Relaxed structures: TiIr2

Films of TiIr2 were cut with (010) or (100) faces. Each has the bulk's composition, and bare surfaces. The in-plane lattice was held at the bulk's, and all atoms relaxed.

TiIr2 (Cmmm), relaxed in TM (VASP):
{"group": "Cmmm", "cell": {"a": 3.856, "b": 11.847, "c": 3.782}, "sites": [["Ir", "2a", 0, 0, 0], ["Ir", "2c", 0, 0.5, 0.5], ["Ir", "4j", 0, 0.1657, 0.5], ["Ti", "4i", 0, 0.3435, 0]]}

TiIr2 (Cmmm), relaxed in vdW-DF (SIESTA):
{"group": "Cmmm", "cell": {"a": 3.935, "b": 12.116, "c": 3.84}, "sites": [["Ir", "2a", 0, 0, 0], ["Ir", "2c", 0, 0.5, 0.5], ["Ir", "4j", 0, 0.1667, 0.5], ["Ti", "4i", 0, 0.3443, 0]]}

The (010) surface of TiIr2 (Cmmm), 11.8 Å film, relaxed in TM (VASP):
12
Lattice="3.7821 0 0 0 3.8558 0 0 0 22.8331" pbc="T T F"
Ti 0 0 6.622
Ir 1.891 1.928 6.551
Ir 0 1.928 8.449
Ir 1.891 0 8.458
Ti 0 0 10.327
Ir 1.891 1.928 10.411
Ir 1.891 0 12.422
Ti 0 1.928 12.507
Ir 0 0 14.384
Ir 1.891 1.928 14.375
Ti 0 1.928 16.211
Ir 1.891 0 16.282

The (010) surface of TiIr2 (Cmmm), 11.8 Å film, relaxed in vdW-DF (SIESTA):
12
Lattice="3.8401 0 0 0 3.9356 0 0 0 22.8331" pbc="T T F"
Ir 1.92 1.968 6.429
Ti 0 0 6.533
Ir 1.92 0 8.399
Ir 0 1.968 8.388
Ti 0 0 10.291
Ir 1.92 1.968 10.401
Ir 1.92 0 12.432
Ti 0 1.968 12.542
Ir 0 0 14.445
Ir 1.92 1.968 14.434
Ti 0 1.968 16.3
Ir 1.92 0 16.404

The (100) surface of TiIr2 (Cmmm), 7.7 Å film, relaxed in TM (VASP):
24
Lattice="11.8472 0 0 0 3.7821 0 0 0 18.7676" pbc="T T F"
Ir 5.924 0 6.55
Ir 0 1.891 6.509
Ti 1.9 0 6.561
Ti 9.947 0 6.561
Ir 3.936 1.891 6.62
Ir 7.911 1.891 6.62
Ir 0 0 8.395
Ti 4.085 0 8.399
Ti 7.762 0 8.399
Ir 1.951 1.891 8.421
Ir 5.924 1.891 8.43
Ir 9.896 1.891 8.421
Ir 0 1.891 10.338
Ir 3.973 1.891 10.347
Ir 7.875 1.891 10.347
Ti 1.839 0 10.369
Ir 5.924 0 10.373
Ti 10.009 0 10.369
Ir 1.988 1.891 12.147
Ir 9.859 1.891 12.147
Ir 0 0 12.218
Ti 4.023 0 12.206
Ti 7.824 0 12.206
Ir 5.924 1.891 12.258

The (100) surface of TiIr2 (Cmmm), 7.7 Å film, relaxed in vdW-DF (SIESTA):
24
Lattice="12.1158 0 0 0 3.8401 0 0 0 18.7676" pbc="T T F"
Ti 1.901 0 6.545
Ir 6.058 0 6.461
Ti 10.215 0 6.545
Ir 0 1.92 6.456
Ir 3.964 1.92 6.557
Ir 8.152 1.92 6.557
Ti 4.19 0 8.325
Ti 7.926 0 8.325
Ir 0 0 8.415
Ir 1.999 1.92 8.435
Ir 6.058 1.92 8.382
Ir 10.117 1.92 8.435
Ir 4.059 1.92 10.333
Ir 8.057 1.92 10.333
Ti 1.868 0 10.443
Ir 6.058 0 10.353
Ti 10.247 0 10.443
Ir 0 1.92 10.386
Ti 4.157 0 12.223
Ti 7.959 0 12.223
Ir 2.094 1.92 12.211
Ir 10.022 1.92 12.211
Ir 0 0 12.307
Ir 6.058 1.92 12.312
